Relaxed surfaces of MnTiN2 (P4/nmm)

Miller indices refer to the conventional cell with roughly a = 3.0 Å, c = 8.4 Å. A slab's termination, or an adsorbate's site, needn't be the most stable one. Unless it was free, the lattice is the bulk crystal's, which may come from another functional.

A (001) slab (8 Mn, 16 N and 8 Ti atoms), relaxed in RPBE:
32
Lattice="4.2385 0 0 0 4.2564 0 0 0 29.5561" pbc="T T F"
N 0 1.064 7.333
Mn 2.119 1.064 7.286
Mn 0 3.192 7.286
N 2.119 3.192 7.333
Ti 0 1.064 9.431
Ti 2.119 3.192 9.431
N 2.119 1.064 9.499
N 0 3.192 9.499
N 0 1.064 11.64
N 2.119 3.192 11.64
Ti 2.119 1.064 11.664
Ti 0 3.192 11.664
Mn 0 1.064 13.736
Mn 2.119 3.192 13.736
N 2.119 1.064 13.768
N 0 3.192 13.768
N 0 1.064 15.788
Mn 2.119 1.064 15.82
Mn 0 3.192 15.82
N 2.119 3.192 15.788
Ti 0 1.064 17.892
N 2.119 1.064 17.916
N 0 3.192 17.916
Ti 2.119 3.192 17.892
N 0 1.064 20.057
Ti 2.119 1.064 20.125
Ti 0 3.192 20.125
N 2.119 3.192 20.057
N 2.119 1.064 22.223
N 0 3.192 22.223
Mn 0 1.064 22.27
Mn 2.119 3.192 22.27

A (001) slab with H added as an adsorbate (1 H, 16 Mn, 32 N and 16 Ti atoms, net moment 0.2 μB), relaxed in RPBE with the first 32 atoms held:
65
Lattice="4.2385 4.2564 0 -4.2385 4.2564 0 0 0 29.5561" pbc="T T F"
Mn 0 3.192 6.036
Mn -2.119 5.321 6.036
Mn 2.119 5.321 6.036
Mn 0 7.449 6.036
N 0 1.064 6.083
N -2.119 3.192 6.083
N 2.119 3.192 6.083
N 0 5.321 6.083
Ti 0 1.064 8.181
Ti -2.119 3.192 8.181
N 0 3.192 8.249
Ti 2.119 3.192 8.181
N -2.119 5.321 8.249
Ti 0 5.321 8.181
N 2.119 5.321 8.249
N 0 7.449 8.249
N 0 1.064 10.39
N -2.119 3.192 10.39
Ti 0 3.192 10.414
N 2.119 3.192 10.39
Ti -2.119 5.321 10.414
N 0 5.321 10.39
Ti 2.119 5.321 10.414
Ti 0 7.449 10.414
Mn 0 1.064 12.486
Mn -2.119 3.192 12.486
N 0 3.192 12.518
Mn 2.119 3.192 12.486
N -2.119 5.321 12.518
Mn 0 5.321 12.486
N 2.119 5.321 12.518
N 0 7.449 12.518
N 0.008 1.064 14.546
N -2.117 3.201 14.547
N 2.121 3.183 14.547
N -0.004 5.32 14.546
Mn 0.002 3.192 14.567
Mn -2.117 5.32 14.565
Mn 2.121 5.32 14.572
Mn 0.003 7.448 14.567
Ti 0.026 1.063 16.663
Ti -2.119 3.212 16.652
N 0 3.191 16.676
Ti 2.12 3.17 16.651
N -2.119 5.319 16.659
Ti -0.025 5.319 16.663
N 2.12 5.319 16.693
N 0 7.448 16.676
Ti 2.118 5.32 18.721
N -0.016 1.064 18.816
N -2.12 3.177 18.818
N 2.119 3.207 18.818
N 0.014 5.32 18.816
Ti 0 3.192 18.901
Ti -2.12 5.32 18.859
Ti -0.001 7.448 18.902
Mn 0.056 1.064 21.006
Mn 2.119 3.132 21.028
N -0.001 3.192 20.982
Mn -2.12 3.252 21.027
N -2.12 5.32 20.994
Mn -0.057 5.32 21.006
N 0 7.448 20.982
N 2.119 5.321 21.397
H 2.118 5.32 22.43

A (001) slab with OH added as an adsorbate (1 H, 16 Mn, 32 N, 1 O and 16 Ti atoms, net moment 0.4 μB), relaxed in RPBE with the first 32 atoms held:
66
Lattice="4.2385 4.2564 0 -4.2385 4.2564 0 0 0 29.5561" pbc="T T F"
Mn 0 3.192 6.036
Mn -2.119 5.321 6.036
Mn 2.119 5.321 6.036
Mn 0 7.449 6.036
N 0 1.064 6.083
N -2.119 3.192 6.083
N 2.119 3.192 6.083
N 0 5.321 6.083
Ti 0 1.064 8.181
Ti -2.119 3.192 8.181
N 0 3.192 8.249
Ti 2.119 3.192 8.181
N -2.119 5.321 8.249
Ti 0 5.321 8.181
N 2.119 5.321 8.249
N 0 7.449 8.249
N 0 1.064 10.39
N -2.119 3.192 10.39
Ti 0 3.192 10.414
N 2.119 3.192 10.39
Ti -2.119 5.321 10.414
N 0 5.321 10.39
Ti 2.119 5.321 10.414
Ti 0 7.449 10.414
Mn 0 1.064 12.486
Mn -2.119 3.192 12.486
N 0 3.192 12.518
Mn 2.119 3.192 12.486
N -2.119 5.321 12.518
Mn 0 5.321 12.486
N 2.119 5.321 12.518
N 0 7.449 12.518
N 0.001 1.064 14.527
N -2.119 3.193 14.523
N 2.119 3.192 14.538
N -0.001 5.321 14.527
Mn -0.002 3.192 14.571
Mn -2.119 5.325 14.582
Mn 2.119 5.317 14.58
Mn 0.002 7.449 14.571
Ti 0 1.064 16.618
Ti -2.119 3.191 16.616
Ti 2.119 3.194 16.604
Ti 0 5.321 16.618
N 0.001 3.192 16.657
N -2.119 5.323 16.661
N 2.119 5.318 16.664
N -0.001 7.449 16.657
N -0.001 1.064 18.788
N -2.119 3.191 18.768
N 0.001 5.32 18.788
Ti 0.005 3.193 18.875
N 2.119 3.193 18.869
Ti -2.119 5.322 18.859
Ti 2.119 5.317 18.867
Ti -0.005 7.449 18.875
N -0.03 3.195 20.91
N -2.119 5.299 20.913
N 2.119 5.334 20.937
N 0.03 7.451 20.91
Mn 0.01 1.068 20.99
Mn -2.119 3.197 21.039
Mn -0.01 5.325 20.99
Mn 2.119 3.202 21.16
O 2.119 3.127 23.004
H 2.119 4.015 23.4

A (001) slab (16 Mn, 32 N and 16 Ti atoms), relaxed in RPBE with the first 32 atoms held:
64
Lattice="4.2385 4.2564 0 -4.2385 4.2564 0 0 0 29.5561" pbc="T T F"
Mn 0 3.192 6.036
Mn -2.119 5.321 6.036
Mn 2.119 5.321 6.036
Mn 0 7.449 6.036
N 0 1.064 6.083
N -2.119 3.192 6.083
N 2.119 3.192 6.083
N 0 5.321 6.083
Ti 0 1.064 8.181
Ti -2.119 3.192 8.181
N 0 3.192 8.249
Ti 2.119 3.192 8.181
N -2.119 5.321 8.249
Ti 0 5.321 8.181
N 2.119 5.321 8.249
N 0 7.449 8.249
N 0 1.064 10.39
N -2.119 3.192 10.39
Ti 0 3.192 10.414
N 2.119 3.192 10.39
Ti -2.119 5.321 10.414
N 0 5.321 10.39
Ti 2.119 5.321 10.414
Ti 0 7.449 10.414
Mn 0 1.064 12.486
Mn -2.119 3.192 12.486
N 0 3.192 12.518
Mn 2.119 3.192 12.486
N -2.119 5.321 12.518
Mn 0 5.321 12.486
N 2.119 5.321 12.518
N 0 7.449 12.518
N 0 1.064 14.532
N -2.119 3.192 14.532
N 2.119 3.192 14.533
N 0 5.32 14.532
Mn 0 3.192 14.567
Mn -2.119 5.321 14.57
Mn 2.119 5.32 14.57
Mn 0 7.449 14.567
Ti 0 1.064 16.635
Ti -2.119 3.192 16.631
Ti 2.119 3.193 16.637
Ti 0 5.321 16.635
N 0 3.192 16.662
N -2.119 5.32 16.661
N 2.119 5.321 16.662
N 0 7.449 16.662
N 0 1.064 18.796
N -2.119 3.193 18.797
N 2.119 3.192 18.796
N 0 5.321 18.796
Ti -0.001 3.192 18.857
Ti -2.119 5.321 18.858
Ti 2.119 5.32 18.857
Ti 0.001 7.449 18.857
Mn 0 1.064 21.013
Mn -2.119 3.193 21.005
N 0.002 3.193 20.959
Mn 2.119 3.193 21.004
N -2.119 5.323 20.963
Mn 0 5.321 21.013
N 2.119 5.318 20.964
N -0.002 7.449 20.959
